Relaxed surfaces of GaFe2NiCo3Si (Pmn21)

Miller indices refer to the conventional cell with roughly a = 4.0 Å, b = 8.0 Å, c = 5.7 Å. A slab's termination, or an adsorbate's site, needn't be the most stable one. Unless it was free, the lattice is the bulk crystal's, which may come from another functional.

A (010) slab (6 Co, 4 Fe, 2 Ga, 2 Ni and 2 Si atoms, net moment 19.5 μB), relaxed in RPBE:
16
Lattice="4.0786 0 0 0 5.6639 0 0 0 20.3031" pbc="T T F"
Ga 2.039 2.831 6.934
Fe 2.039 5.638 7.132
Ni 0 1.374 7.257
Co 0 4.282 7.25
Si 0 0.001 9.162
Co 2.039 1.416 9.164
Fe 0 2.853 9.152
Co 2.039 4.26 9.17
Co 0 1.428 11.133
Si 2.039 2.833 11.141
Co 0 4.248 11.139
Fe 2.039 0.021 11.151
Ni 2.039 4.206 13.046
Co 2.039 1.45 13.053
Fe 0 2.806 13.171
Ga 0 -0.001 13.369

A (010) slab with H added as an adsorbate (12 Co, 8 Fe, 4 Ga, 1 H, 4 Ni and 4 Si atoms, net moment 38 μB), relaxed in RPBE with the first 16 atoms held:
33
Lattice="4.0786 5.6639 0 -4.0786 5.6639 0 0 0 20.3031" pbc="T T F"
Ga -2.039 2.831 5.684
Ga 2.039 2.831 5.684
Fe -2.039 5.638 5.882
Fe 2.039 5.638 5.882
Ni 0 1.374 6.007
Co 0 4.282 6
Ni 0 7.038 6.007
Co 0 9.946 6
Si 0 0.001 7.912
Fe 0 2.853 7.902
Co -2.039 4.26 7.92
Co 2.039 4.26 7.92
Si 0 5.665 7.912
Co -2.039 7.08 7.914
Co 2.039 7.08 7.914
Fe 0 8.517 7.902
Co 0 1.438 9.881
Si -2.039 2.833 9.883
Si 2.039 2.842 9.858
Co -0.001 4.243 9.89
Fe -2.039 5.684 9.911
Fe 2.039 5.676 9.913
Co 0 7.102 9.881
Co 0.001 9.906 9.89
Ni -2.039 4.184 11.791
Ni 2.039 4.2 11.814
Co 2.039 7.135 11.79
Co -2.039 7.17 11.768
Fe -0.006 2.798 11.973
Fe 0.006 8.462 11.973
Ga -4.061 5.682 12.085
Ga -0.017 5.682 12.085
H -2.039 8.485 12.851

A (010) slab with H added as an adsorbate (12 Co, 8 Fe, 4 Ga, 1 H, 4 Ni and 4 Si atoms, net moment 38.1 μB), relaxed in RPBE with the first 16 atoms held:
33
Lattice="4.0786 5.6639 0 -4.0786 5.6639 0 0 0 20.3031" pbc="T T F"
Ga -2.039 2.831 5.684
Ga 2.039 2.831 5.684
Fe -2.039 5.638 5.882
Fe 2.039 5.638 5.882
Ni 0 1.374 6.007
Co 0 4.282 6
Ni 0 7.038 6.007
Co 0 9.946 6
Si 0 0.001 7.912
Fe 0 2.853 7.902
Co -2.039 4.26 7.92
Co 2.039 4.26 7.92
Si 0 5.665 7.912
Co -2.039 7.08 7.914
Co 2.039 7.08 7.914
Fe 0 8.517 7.902
Co -0.002 1.435 9.879
Si -2.035 2.833 9.882
Si 2.038 2.841 9.86
Co -0.003 4.245 9.886
Fe -2.039 5.689 9.913
Fe 2.039 5.671 9.914
Co 0 7.1 9.881
Co 0.001 9.908 9.892
Ni -2.032 4.19 11.787
Ni 2.046 4.194 11.82
Co 2.046 7.131 11.787
Co -2.031 7.179 11.776
Fe -0.006 2.799 11.97
Fe 0.028 8.464 11.956
Ga -4.059 5.68 12.087
Ga -0.012 5.686 12.084
H 1.729 2.82 12.845

A (010) slab with OH added as an adsorbate (12 Co, 8 Fe, 4 Ga, 1 H, 4 Ni, 1 O and 4 Si atoms, net moment 38.5 μB), relaxed in RPBE with the first 16 atoms held:
34
Lattice="4.0786 5.6639 0 -4.0786 5.6639 0 0 0 20.3031" pbc="T T F"
Ga -2.039 2.831 5.684
Ga 2.039 2.831 5.684
Fe -2.039 5.638 5.882
Fe 2.039 5.638 5.882
Ni 0 1.374 6.007
Co 0 4.282 6
Ni 0 7.038 6.007
Co 0 9.946 6
Si 0 0.001 7.912
Fe 0 2.853 7.902
Co -2.039 4.26 7.92
Co 2.039 4.26 7.92
Si 0 5.665 7.912
Co -2.039 7.08 7.914
Co 2.039 7.08 7.914
Fe 0 8.517 7.902
Co 0.005 1.442 9.902
Si -2.021 2.831 9.881
Si 2.026 2.819 9.885
Co -0.002 4.24 9.896
Fe -2.039 5.702 9.933
Fe 2.037 5.694 9.877
Co -0.015 7.098 9.884
Co 0.006 9.897 9.866
Ni 2.047 4.251 11.738
Ni -2.014 4.177 11.783
Co 2.065 7.104 11.784
Co -2.014 7.191 11.87
Fe 0.04 8.477 11.902
Ga 0.008 11.262 12.028
Fe -0.003 2.829 12.076
Ga -0.007 5.692 12.081
O 1.11 2.16 13.573
H 1.632 2.834 14.042

A (010) slab with OH added as an adsorbate (12 Co, 8 Fe, 4 Ga, 1 H, 4 Ni, 1 O and 4 Si atoms, net moment 38.7 μB), relaxed in RPBE with the first 16 atoms held:
34
Lattice="4.0786 5.6639 0 -4.0786 5.6639 0 0 0 20.3031" pbc="T T F"
Ga -2.039 2.831 5.684
Ga 2.039 2.831 5.684
Fe -2.039 5.638 5.882
Fe 2.039 5.638 5.882
Ni 0 1.374 6.007
Co 0 4.282 6
Ni 0 7.038 6.007
Co 0 9.946 6
Si 0 0.001 7.912
Fe 0 2.853 7.902
Co -2.039 4.26 7.92
Co 2.039 4.26 7.92
Si 0 5.665 7.912
Co -2.039 7.08 7.914
Co 2.039 7.08 7.914
Fe 0 8.517 7.902
Co 0.002 1.436 9.89
Si -2.029 2.835 9.876
Si 2.027 2.837 9.859
Co 0.001 4.237 9.906
Fe -2.041 5.693 9.914
Fe 2.037 5.668 9.91
Co -0.012 7.102 9.878
Co -0.007 9.901 9.89
Ni -2.029 4.206 11.793
Ni 2.06 4.222 11.814
Co 2.044 7.128 11.773
Co -2.017 7.173 11.793
Fe 0.072 8.457 11.934
Fe -0.068 2.791 12.018
Ga -4.069 5.651 12.055
Ga -0.017 5.713 12.06
O 1.491 2.814 13.299
H 1.532 2.746 14.266

A (010) slab with OH added as an adsorbate (12 Co, 8 Fe, 4 Ga, 1 H, 4 Ni, 1 O and 4 Si atoms, net moment 38.6 μB), relaxed in RPBE with the first 16 atoms held:
34
Lattice="4.0786 5.6639 0 -4.0786 5.6639 0 0 0 20.3031" pbc="T T F"
Ga -2.039 2.831 5.684
Ga 2.039 2.831 5.684
Fe -2.039 5.638 5.882
Fe 2.039 5.638 5.882
Ni 0 1.374 6.007
Co 0 4.282 6
Ni 0 7.038 6.007
Co 0 9.946 6
Si 0 0.001 7.912
Fe 0 2.853 7.902
Co -2.039 4.26 7.92
Co 2.039 4.26 7.92
Si 0 5.665 7.912
Co -2.039 7.08 7.914
Co 2.039 7.08 7.914
Fe 0 8.517 7.902
Co -0.003 1.436 9.883
Si -2.022 2.836 9.878
Si 2.021 2.851 9.874
Co 0.003 4.237 9.91
Fe -2.042 5.681 9.887
Fe 2.038 5.658 9.932
Co 0.001 7.108 9.858
Co -0.016 9.903 9.898
Co -2.019 7.114 11.739
Ni -2.006 4.216 11.783
Co 2.066 7.14 11.774
Ni 2.081 4.17 11.883
Fe 0.066 8.456 11.915
Ga 0.003 5.746 12.028
Fe 0 2.756 12.058
Ga -4.056 5.66 12.084
O 1.087 3.447 13.549
H 1.596 2.818 14.09

A (010) slab (12 Co, 8 Fe, 4 Ga, 4 Ni and 4 Si atoms, net moment 38.7 μB), relaxed in RPBE with the first 16 atoms held:
32
Lattice="4.0786 5.6639 0 -4.0786 5.6639 0 0 0 20.3031" pbc="T T F"
Ga -2.039 2.831 5.684
Ga 2.039 2.831 5.684
Fe -2.039 5.638 5.882
Fe 2.039 5.638 5.882
Ni 0 1.374 6.007
Co 0 4.282 6
Ni 0 7.038 6.007
Co 0 9.946 6
Si 0 0.001 7.912
Fe 0 2.853 7.902
Co -2.039 4.26 7.92
Co 2.039 4.26 7.92
Si 0 5.665 7.912
Co -2.039 7.08 7.914
Co 2.039 7.08 7.914
Fe 0 8.517 7.902
Co 0.001 1.431 9.883
Si -2.039 2.835 9.89
Si 2.04 2.835 9.89
Co 0.001 4.249 9.888
Fe -2.038 5.687 9.904
Fe 2.041 5.686 9.902
Co 0.001 7.094 9.883
Co 0.002 9.913 9.887
Ni -2.035 4.204 11.798
Ni 2.044 4.207 11.797
Co -2.035 7.118 11.805
Co 2.044 7.115 11.802
Fe 0.004 2.808 11.926
Fe 0.004 8.472 11.921
Ga -4.073 5.667 12.117
Ga 0.004 5.668 12.117
